Relaxed structures from a DFT study of these cases:
- a top Cu atom (originally bonded to 4 Cl) carrying 2 acac (the surface has 2 Cl fewer) on CuCl2(001)
- the reaction Cu(acac)* + Cl* + Hacac(g) → Cu(acac)2* + HCl(g) at a top Cu atom (originally bonded to 4 Cl) on CuCl2(001)
- the reaction Cu(acac)2* → Cu vacancy + Cu(acac)2(g) at a top Cu atom (originally bonded to 4 Cl) on CuCl2(001)
- the reaction Cu* + 2 Cl* → Cu vacancy + CuCl2(g) at a top Cu atom (originally bonded to 4 Cl) on CuCl2(001)
- a top Cu atom (originally bonded to 4 Cl) carrying 1 acac (the surface has 1 Cl fewer) on CuCl2(001)
- the reaction Cu* + 2 Cl* + 2 Hacac(g) → Cu vacancy + Cu(acac)2(g) + 2 HCl(g) at a top Cu atom (originally bonded to 4 Cl) on CuCl2(001)
- the etch reaction CuCl2(s) + 2 Hacac(g) → Cu(acac)2(g) + 2 HCl(g) of bulk CuCl2 (C2/m)

They can include metastable forms and reference structures, such as a clean host or a free molecule. Learned potentials proposed many of the starting structures, and made any amorphous part.

A slab (C10Cl58Cu30H14O4, net moment 28 μB), relaxed in r2SCAN+rVV10 with the first 30 atoms held:
116
Lattice="13.0369 0 0 -2.5868 12.7777 0 0 0 27.5" pbc="T T F"
Cl 9.778 0.508 6
Cl 6.129 1.36 6
Cl 2.48 2.212 6.001
Cl 11.868 3.064 6
Cl 8.219 3.916 6
Cl 4.57 4.767 6.001
Cl 0.921 5.619 6
Cl 10.309 6.471 6
Cl 6.66 7.323 6.001
Cl 3.011 8.175 6
Cl -0.638 9.027 6
Cl 8.75 9.879 6
Cl 5.101 10.73 6
Cl 1.452 11.582 6
Cl -2.197 12.434 6.001
Cu 4.473 0.582 7.36
Cu 0.824 1.434 7.36
Cu 10.212 2.286 7.36
Cu 6.563 3.138 7.36
Cu 2.914 3.989 7.36
Cu -0.735 4.841 7.36
Cu 8.653 5.693 7.36
Cu 5.004 6.545 7.36
Cu 1.355 7.397 7.36
Cu 10.743 8.249 7.36
Cu 7.094 9.1 7.36
Cu 3.445 9.952 7.36
Cu -0.204 10.804 7.36
Cu 9.184 11.656 7.36
Cu 5.535 12.508 7.36
Cl 12.201 0.658 8.716
Cl 8.563 1.5 8.72
Cl 4.905 2.361 8.716
Cl 1.253 3.213 8.716
Cl 10.639 4.068 8.717
Cl 7 4.912 8.721
Cl 3.338 5.773 8.708
Cl -0.304 6.62 8.716
Cl 9.085 7.476 8.722
Cl 5.445 8.321 8.724
Cl 1.789 9.174 8.717
Cl -1.858 10.026 8.714
Cl 7.536 10.869 8.731
Cl 3.885 11.728 8.723
Cl 0.231 12.582 8.718
Cl 4.904 0.247 11.746
Cl 1.222 1.105 11.732
Cl 7.084 2.64 11.664
Cl 3.28 3.677 11.702
Cl -0.433 4.575 11.744
Cl 5.294 6.24 11.658
Cl 1.7 7.114 11.741
Cl 11.226 7.963 11.713
Cl 9.696 11.304 11.707
Cl 10.593 2.001 11.775
Cl 3.814 9.678 11.776
Cl 0.226 10.537 11.759
Cl 6.011 12.109 11.837
Cl 8.769 5.709 11.904
Cu 6.794 4.77 12.391
Cu 9.192 7.781 12.683
Cl 7.157 8.719 12.674
Cu 7.86 10.77 12.944
Cu 5.322 2.094 13.017
Cu 1.617 2.905 13.04
Cu 3.671 5.527 13.047
Cu 12.602 0.302 13.094
Cu 8.926 1.244 13.12
Cu 11.012 3.777 13.149
Cu 0.033 6.35 13.102
Cu -1.406 9.74 13.108
Cu 4.185 11.472 13.066
Cu 0.636 12.307 13.103
Cu 2.325 8.762 13.224
Cl 5.715 3.964 14.262
Cl 3.69 1.322 14.437
Cl -0.006 2.102 14.448
Cl 1.992 4.692 14.368
Cl 7.277 0.432 14.473
Cl 9.366 3.006 14.494
Cl 11.464 5.538 14.512
Cl 3.982 7.26 14.47
Cl 0.506 8.111 14.478
Cl 9.983 8.955 14.48
Cl 2.68 10.624 14.547
Cl -0.989 11.523 14.494
Cl 8.319 12.358 14.47
H 7.842 5.851 15.035
C 8.015 6.154 16.074
H 8.944 6.719 16.113
H 7.806 8.84 16.065
H 5.283 11.081 16.169
C 6.905 8.372 16.432
C 6.847 6.984 16.51
H 6.997 10.981 16.637
H 2.939 2.907 16.725
H 8.08 5.24 16.662
O 5.849 6.309 16.934
C 5.859 9.173 16.873
C 5.989 10.663 16.891
Cu 4.164 7.001 17.219
H 1.261 3.039 17.313
O 4.73 8.748 17.296
O 3.632 5.246 17.377
H -0.689 7.402 17.397
H 0.329 8.867 17.424
C 2.29 3.344 17.483
C 2.426 4.836 17.454
C 1.303 5.653 17.538
H 0.324 5.199 17.553
C 1.407 7.037 17.625
O 2.498 7.698 17.583
C 0.183 7.876 17.846
H 5.703 11.044 17.872
H 2.624 2.98 18.458
H 0.017 7.974 18.922

A slab (C10Cl58Cu30H14O4, net moment 28.4 μB), relaxed in r2SCAN+rVV10 with the first 30 atoms held:
116
Lattice="13.0369 0 0 -2.5868 12.7777 0 0 0 27.5" pbc="T T F"
Cl 9.778 0.508 6
Cl 6.129 1.36 6
Cl 2.48 2.212 6.001
Cl 11.868 3.064 6
Cl 8.219 3.916 6
Cl 4.57 4.767 6.001
Cl 0.921 5.619 6
Cl 10.309 6.471 6
Cl 6.66 7.323 6.001
Cl 3.011 8.175 6
Cl -0.638 9.027 6
Cl 8.75 9.879 6
Cl 5.101 10.73 6
Cl 1.452 11.582 6
Cl -2.197 12.434 6.001
Cu 4.473 0.582 7.36
Cu 0.824 1.434 7.36
Cu 10.212 2.286 7.36
Cu 6.563 3.138 7.36
Cu 2.914 3.989 7.36
Cu -0.735 4.841 7.36
Cu 8.653 5.693 7.36
Cu 5.004 6.545 7.36
Cu 1.355 7.397 7.36
Cu 10.743 8.249 7.36
Cu 7.094 9.1 7.36
Cu 3.445 9.952 7.36
Cu -0.204 10.804 7.36
Cu 9.184 11.656 7.36
Cu 5.535 12.508 7.36
Cl 12.2 0.662 8.714
Cl 8.563 1.5 8.718
Cl 4.902 2.363 8.715
Cl 1.257 3.212 8.72
Cl 10.638 4.068 8.719
Cl 6.997 4.912 8.721
Cl 3.345 5.769 8.715
Cl -0.301 6.617 8.716
Cl 9.083 7.476 8.721
Cl 5.447 8.318 8.726
Cl 1.789 9.175 8.718
Cl -1.862 10.029 8.71
Cl 7.537 10.869 8.731
Cl 3.883 11.729 8.722
Cl 0.228 12.585 8.716
Cl 7.063 2.602 11.636
Cl 4.872 0.228 11.715
Cl 1.724 7.04 11.736
Cl 11.255 7.927 11.656
Cl 3.809 9.641 11.737
Cl 0.191 10.531 11.72
Cl 9.739 11.341 11.665
Cl 1.24 1.143 11.776
Cl 10.568 1.988 11.767
Cl 3.27 3.701 11.8
Cl -0.408 4.515 11.761
Cl 5.295 6.235 11.763
Cl 5.989 12.099 11.792
Cl 8.797 5.63 11.859
Cl 7.248 8.778 12.32
Cu 6.815 4.742 12.39
Cu 9.201 7.719 12.584
Cu 7.811 10.84 12.792
Cu 5.301 2.057 12.989
Cu 4.172 11.441 13.022
Cu 12.613 0.31 13.096
Cu 8.916 1.221 13.121
Cu 1.619 2.919 13.144
Cu 10.995 3.753 13.146
Cu 0.011 6.325 13.07
Cu -1.438 9.718 13.058
Cu 0.618 12.276 13.094
Cu 3.656 5.539 13.168
Cu 2.31 8.725 13.177
Cl 5.756 3.9 14.241
Cl 0.467 8.105 14.411
Cl 9.927 8.92 14.383
Cl 2.591 10.638 14.432
Cl 8.301 12.323 14.408
Cl 7.293 0.356 14.47
Cl 3.707 1.272 14.457
Cl -0.036 2.084 14.484
Cl 9.341 2.986 14.492
Cl 2.028 4.663 14.537
Cl 11.428 5.534 14.473
Cl 3.943 7.309 14.545
Cl -1.015 11.485 14.484
H 7.398 7.945 15.482
H 8.354 6.804 16.452
C 7.577 7.565 16.493
H 3.887 3.326 16.71
H 6.867 4.977 16.764
C 6.058 5.642 17.026
H -0.565 6.738 16.99
C 6.274 7.015 16.983
H 7.893 8.411 17.101
H 3.465 11.885 17.098
H 1.697 12.114 17.191
H 5.557 3.079 17.273
O 5.419 7.908 17.301
H -1.237 8.368 17.263
C 4.824 5.099 17.373
C 4.63 3.616 17.456
Cu 3.607 7.604 17.471
C 1.093 9.562 17.517
H 0.242 10.222 17.45
O 3.772 5.773 17.633
O 1.795 7.301 17.626
C -0.513 7.633 17.608
C 0.879 8.188 17.57
O 3.46 9.443 17.568
C 2.371 10.111 17.552
C 2.554 11.598 17.62
H 4.227 3.359 18.437
H -0.747 7.347 18.637
H 2.654 11.887 18.67

A slab (C10Cl58Cu30H14O4, net moment 28.4 μB), relaxed in r2SCAN+rVV10 with the first 30 atoms held:
116
Lattice="13.0369 0 0 -2.5868 12.7777 0 0 0 27.5" pbc="T T F"
Cl 9.778 0.508 6
Cl 6.129 1.36 6
Cl 2.48 2.212 6.001
Cl 11.868 3.064 6
Cl 8.219 3.916 6
Cl 4.57 4.767 6.001
Cl 0.921 5.619 6
Cl 10.309 6.471 6
Cl 6.66 7.323 6.001
Cl 3.011 8.175 6
Cl -0.638 9.027 6
Cl 8.75 9.879 6
Cl 5.101 10.73 6
Cl 1.452 11.582 6
Cl -2.197 12.434 6.001
Cu 4.473 0.582 7.36
Cu 0.824 1.434 7.36
Cu 10.212 2.286 7.36
Cu 6.563 3.138 7.36
Cu 2.914 3.989 7.36
Cu -0.735 4.841 7.36
Cu 8.653 5.693 7.36
Cu 5.004 6.545 7.36
Cu 1.355 7.397 7.36
Cu 10.743 8.249 7.36
Cu 7.094 9.1 7.36
Cu 3.445 9.952 7.36
Cu -0.204 10.804 7.36
Cu 9.184 11.656 7.36
Cu 5.535 12.508 7.36
Cl 12.202 0.66 8.716
Cl 8.565 1.499 8.718
Cl 4.901 2.364 8.715
Cl 1.255 3.213 8.718
Cl 10.64 4.067 8.72
Cl 6.998 4.912 8.721
Cl 3.338 5.773 8.709
Cl -0.303 6.618 8.716
Cl 9.085 7.474 8.723
Cl 5.445 8.319 8.723
Cl 1.787 9.175 8.717
Cl -1.86 10.028 8.714
Cl 7.536 10.869 8.729
Cl 3.883 11.73 8.721
Cl 0.228 12.584 8.717
Cl 7.082 2.588 11.631
Cl 4.865 0.229 11.714
Cl 5.306 6.22 11.658
Cl 11.245 7.942 11.699
Cl 3.79 9.657 11.726
Cl 0.189 10.531 11.742
Cl 9.672 11.359 11.703
Cl 1.23 1.14 11.77
Cl 10.599 1.976 11.789
Cl 3.263 3.703 11.757
Cl -0.417 4.542 11.779
Cl 1.7 7.065 11.758
Cl 8.805 5.625 11.888
Cl 6.033 12.073 11.855
Cu 6.8 4.724 12.326
Cl 7.189 8.733 12.428
Cu 9.187 7.724 12.604
Cu 5.31 2.056 12.98
Cu 4.192 11.435 13.026
Cu 12.602 0.334 13.107
Cu 8.926 1.199 13.117
Cu 1.631 2.928 13.123
Cu 3.689 5.554 13.097
Cu 0.024 6.328 13.126
Cu -1.435 9.72 13.093
Cu 8.01 10.619 13.127
Cu 0.617 12.286 13.098
Cu 10.995 3.76 13.16
Cu 2.31 8.735 13.2
Cl 5.743 3.913 14.211
Cl 3.698 1.294 14.442
Cl 9.857 8.986 14.4
Cl 7.264 0.38 14.458
Cl -0.007 2.102 14.491
Cl 9.357 2.948 14.507
Cl 2.047 4.704 14.482
Cl 11.426 5.534 14.504
Cl 4.044 7.329 14.452
Cl 0.491 8.101 14.487
Cl 2.616 10.637 14.454
Cl -1.003 11.491 14.497
Cl 8.352 12.32 14.509
H 8.217 6.082 15.113
C 8.269 6.115 16.207
H 8.692 5.173 16.547
H 8.909 6.953 16.478
H 6.522 12.108 16.615
C 6.879 6.318 16.725
O 6.492 7.534 16.74
H 3.381 3.9 16.846
H 0.799 10.034 16.798
H 6.543 4.241 17.045
O 5.525 9.808 17.032
C 6.107 5.225 17.108
Cu 4.783 8.114 17.125
O 3.069 8.726 17.449
C 4.954 10.892 17.395
C 4.772 5.346 17.48
C 5.882 12.065 17.494
H 7.923 0.221 17.601
O 4.126 6.441 17.578
C 2.728 9.939 17.644
C 3.604 11.022 17.701
C 3.955 4.119 17.752
C 1.251 10.145 17.787
H 3.209 12.002 17.917
H 4.587 3.264 17.982
H 1.021 11.136 18.171
H 0.827 9.372 18.427
H 6.528 11.916 18.364
H 3.246 4.307 18.557

A slab (C10Cl58Cu30H14O4, net moment 30 μB), relaxed in r2SCAN+rVV10 with the first 30 atoms held:
116
Lattice="13.0369 0 0 -2.5868 12.7777 0 0 0 27.5" pbc="T T F"
Cl 9.778 0.508 6
Cl 6.129 1.36 6
Cl 2.48 2.212 6.001
Cl 11.868 3.064 6
Cl 8.219 3.916 6
Cl 4.57 4.767 6.001
Cl 0.921 5.619 6
Cl 10.309 6.471 6
Cl 6.66 7.323 6.001
Cl 3.011 8.175 6
Cl -0.638 9.027 6
Cl 8.75 9.879 6
Cl 5.101 10.73 6
Cl 1.452 11.582 6
Cl -2.197 12.434 6.001
Cu 4.473 0.582 7.36
Cu 0.824 1.434 7.36
Cu 10.212 2.286 7.36
Cu 6.563 3.138 7.36
Cu 2.914 3.989 7.36
Cu -0.735 4.841 7.36
Cu 8.653 5.693 7.36
Cu 5.004 6.545 7.36
Cu 1.355 7.397 7.36
Cu 10.743 8.249 7.36
Cu 7.094 9.1 7.36
Cu 3.445 9.952 7.36
Cu -0.204 10.804 7.36
Cu 9.184 11.656 7.36
Cu 5.535 12.508 7.36
Cl 12.205 0.661 8.716
Cl 8.553 1.512 8.715
Cl 4.901 2.364 8.715
Cl 1.266 3.21 8.727
Cl 10.651 4.061 8.721
Cl 6.991 4.919 8.715
Cl 3.357 5.76 8.732
Cl -0.294 6.611 8.726
Cl 9.093 7.465 8.714
Cl 5.441 8.317 8.724
Cl 1.787 9.171 8.719
Cl -1.862 10.025 8.717
Cl 7.521 10.885 8.708
Cl 3.873 11.733 8.716
Cl 0.222 12.586 8.713
Cl 7.668 8.702 11.629
Cl 4.724 0.362 11.663
Cl 10.604 1.993 11.696
Cl 6.91 2.848 11.676
Cl 9.011 5.398 11.653
Cl 0.075 10.554 11.717
Cl 9.582 11.39 11.662
Cl 5.866 12.171 11.68
Cl 1.207 1.268 11.801
Cl -0.293 4.573 11.829
Cl 11.246 7.879 11.824
Cl 3.612 9.676 11.799
Cl 1.715 7.097 11.923
Cl 3.349 3.924 12.164
Cl 5.184 6.663 12.837
Cu 9.228 7.309 12.871
Cu 7.84 10.494 12.937
Cu -1.635 9.812 12.988
Cu 12.548 0.366 13.055
Cu 8.989 1.119 13.065
Cu 5.304 2.006 13.071
Cu 11.079 3.729 13.107
Cu 7.535 4.488 13.111
Cu 4.211 11.386 13.097
Cu 0.565 12.295 13.091
Cu 0.032 6.422 13.205
Cu 1.605 2.968 13.288
Cu 2.16 8.813 13.309
Cu 3.892 5.246 13.976
Cl 9.706 9.031 14.319
Cl 6.097 9.829 14.291
Cl 8.262 12.3 14.337
Cl 7.309 0.377 14.424
Cl 9.441 2.887 14.444
O 0.607 8.061 14.38
Cl 2.356 10.907 14.397
Cl -1.132 11.507 14.445
Cl 3.61 1.306 14.478
Cl -0.076 2.064 14.53
Cl 11.539 5.445 14.544
Cl 8.116 6.136 14.545
Cl 6.017 3.556 14.558
Cl 1.926 4.641 14.865
Cu 5.648 7.635 14.87
O 3.416 8.232 15.036
O 4.762 6.035 15.657
H 11.496 7.564 15.734
C 0.522 8.172 15.684
C 2.957 8.513 16.174
C -0.84 8.17 16.295
H -1.217 9.197 16.28
H 4.119 3.599 16.5
O 6.662 7.968 16.456
C 1.59 8.407 16.52
C 5.048 5.508 16.805
H 4.702 9.568 16.81
C 3.886 8.998 17.249
C 4.211 4.363 17.271
H -0.799 7.833 17.33
C 6.83 7.144 17.398
H 3.2 4.727 17.475
C 6.059 5.989 17.625
H 1.34 8.606 17.554
H 8.892 7.266 17.803
H 4.317 8.141 17.776
H 3.355 9.607 17.979
H 4.622 3.922 18.176
C 7.956 7.473 18.332
H 6.257 5.433 18.531
H 7.945 8.538 18.561
H 7.928 6.883 19.245

A slab (C10Cl58Cu30H14O4, net moment 30 μB), relaxed in r2SCAN+rVV10 with the first 30 atoms held:
116
Lattice="13.0369 0 0 -2.5868 12.7777 0 0 0 27.5" pbc="T T F"
Cl 9.778 0.508 6
Cl 6.129 1.36 6
Cl 2.48 2.212 6.001
Cl 11.868 3.064 6
Cl 8.219 3.916 6
Cl 4.57 4.767 6.001
Cl 0.921 5.619 6
Cl 10.309 6.471 6
Cl 6.66 7.323 6.001
Cl 3.011 8.175 6
Cl -0.638 9.027 6
Cl 8.75 9.879 6
Cl 5.101 10.73 6
Cl 1.452 11.582 6
Cl -2.197 12.434 6.001
Cu 4.473 0.582 7.36
Cu 0.824 1.434 7.36
Cu 10.212 2.286 7.36
Cu 6.563 3.138 7.36
Cu 2.914 3.989 7.36
Cu -0.735 4.841 7.36
Cu 8.653 5.693 7.36
Cu 5.004 6.545 7.36
Cu 1.355 7.397 7.36
Cu 10.743 8.249 7.36
Cu 7.094 9.1 7.36
Cu 3.445 9.952 7.36
Cu -0.204 10.804 7.36
Cu 9.184 11.656 7.36
Cu 5.535 12.508 7.36
Cl 12.205 0.661 8.716
Cl 8.552 1.512 8.714
Cl 4.9 2.365 8.716
Cl 1.265 3.21 8.726
Cl 10.65 4.061 8.721
Cl 6.99 4.919 8.717
Cl 3.356 5.761 8.731
Cl -0.294 6.613 8.724
Cl 9.095 7.465 8.715
Cl 5.441 8.318 8.724
Cl 1.787 9.172 8.718
Cl -1.862 10.025 8.716
Cl 7.522 10.886 8.709
Cl 3.873 11.732 8.716
Cl 0.222 12.586 8.713
Cl 7.696 8.676 11.634
Cl 4.737 0.345 11.654
Cl 10.613 1.958 11.677
Cl 6.924 2.831 11.677
Cl 9.024 5.378 11.663
Cl 0.086 10.531 11.703
Cl 9.603 11.361 11.658
Cl 5.877 12.14 11.666
Cl 1.226 1.24 11.793
Cl -0.28 4.536 11.804
Cl 11.261 7.86 11.829
Cl 3.638 9.635 11.801
Cl 1.72 7.073 11.888
Cl 3.363 3.905 12.155
Cl 5.196 6.642 12.83
Cu 9.256 7.283 12.887
Cu 7.86 10.478 12.927
Cu 12.568 0.34 13.049
Cu 8.997 1.089 13.048
Cu -1.618 9.8 12.984
Cu 5.317 1.983 13.067
Cu 11.081 3.701 13.074
Cu 7.544 4.465 13.118
Cu 4.216 11.365 13.082
Cu 0.578 12.267 13.085
Cu 0.064 6.37 13.194
Cu 1.618 2.943 13.276
Cu 2.218 8.742 13.32
Cu 3.91 5.218 13.971
Cl 9.739 9.004 14.337
Cl 6.129 9.813 14.28
Cl 8.279 12.283 14.329
Cl 7.32 0.355 14.411
Cl 9.448 2.862 14.423
O 0.709 7.94 14.408
Cl 2.357 10.9 14.368
Cl 3.618 1.29 14.467
Cl -0.064 2.048 14.518
Cl 11.518 5.427 14.494
Cl 8.117 6.119 14.55
Cl -1.111 11.477 14.45
Cl 6.018 3.538 14.561
Cl 1.927 4.629 14.844
Cu 5.662 7.618 14.859
O 3.483 8.282 15.041
O 4.754 6.023 15.647
H -1.527 7.935 15.659
C 0.616 8.071 15.707
C 3.018 8.595 16.171
C -0.704 7.808 16.353
H 4.1 3.594 16.501
O 6.664 7.95 16.453
C 1.657 8.465 16.521
H -0.726 6.781 16.725
C 5.017 5.508 16.806
H 4.77 9.661 16.775
H -0.835 8.476 17.204
C 3.941 9.122 17.23
C 4.176 4.364 17.268
C 6.801 7.141 17.412
H 3.161 4.724 17.453
H 1.398 8.691 17.546
C 6.012 5.998 17.642
H 4.353 8.288 17.806
H 8.846 7.111 17.902
H 3.404 9.773 17.92
H 4.575 3.931 18.182
C 7.917 7.463 18.361
H 8.001 8.542 18.481
H 6.186 5.455 18.56
H 7.798 6.973 19.325
